Relaxed surfaces of Ti3VC4 (Cmmm)

Miller indices refer to the conventional cell with roughly a = 6.1 Å, b = 8.6 Å, c = 3.0 Å. A slab's termination, or an adsorbate's site, needn't be the most stable one. Unless it was free, the lattice is the bulk crystal's, which may come from another functional.

A (201) slab (16 C, 12 Ti and 4 V atoms), relaxed in r2SCAN:
32
Lattice="6.0484 0 0 0.01 6.0484 0 0 0 21.1751" pbc="T T F"
C 6.023 3.049 7.345
C 3.059 6.018 7.345
C 6.027 6.017 7.336
Ti 4.536 1.51 7.434
C 3.054 3.049 7.363
Ti 1.518 4.534 7.434
Ti 1.517 1.514 7.452
V 4.537 4.529 7.552
Ti 0.011 0.011 9.542
Ti 3.018 0.007 9.536
C 1.534 1.531 9.525
C 4.519 1.53 9.505
Ti 0.012 3.018 9.536
C 1.538 4.516 9.505
C 4.527 4.52 9.479
V 3.013 3.008 9.553
V 1.532 1.53 11.622
Ti 4.534 1.52 11.639
C 3.012 3.007 11.65
Ti 1.527 4.531 11.639
Ti 4.535 4.527 11.633
C 0.018 0.018 11.697
C 3.008 0.022 11.67
C 0.026 3.008 11.67
V 0.009 0.009 13.623
Ti 3.028 0.004 13.741
Ti 0.009 3.028 13.741
Ti 3.029 3.024 13.723
C 1.491 1.489 13.812
C 4.571 1.489 13.83
C 1.497 4.569 13.83
C 4.576 4.569 13.839

A (201) slab with H added as an adsorbate (16 C, 1 H, 12 Ti and 4 V atoms), relaxed in r2SCAN with the first 16 atoms held:
33
Lattice="6.0484 0 0 0.01 6.0484 0 0 0 21.1751" pbc="T T F"
C 3.054 3.049 6.113
C 6.023 3.049 6.095
C 3.059 6.018 6.095
C 6.027 6.017 6.086
Ti 1.517 1.514 6.202
Ti 4.536 1.51 6.184
Ti 1.518 4.534 6.184
V 4.537 4.529 6.302
C 4.527 4.52 8.229
Ti 0.011 0.011 8.292
Ti 3.018 0.007 8.286
C 1.534 1.531 8.275
C 4.519 1.53 8.255
Ti 0.012 3.018 8.286
V 3.013 3.008 8.303
C 1.538 4.516 8.255
V 1.533 1.53 10.35
C 0.019 0.019 10.449
C 3.016 0.017 10.425
Ti 4.534 1.522 10.382
C 0.023 3.015 10.425
C 3.017 3.012 10.402
Ti 1.53 4.532 10.382
Ti 4.535 4.527 10.381
V 0.06 0.059 12.359
Ti 3.01 0.027 12.466
Ti 0.03 3.01 12.465
Ti 3.004 2.997 12.454
C 1.493 1.492 12.586
C 4.58 1.496 12.574
C 1.503 4.579 12.575
C 4.574 4.568 12.667
H 4.517 4.456 13.777
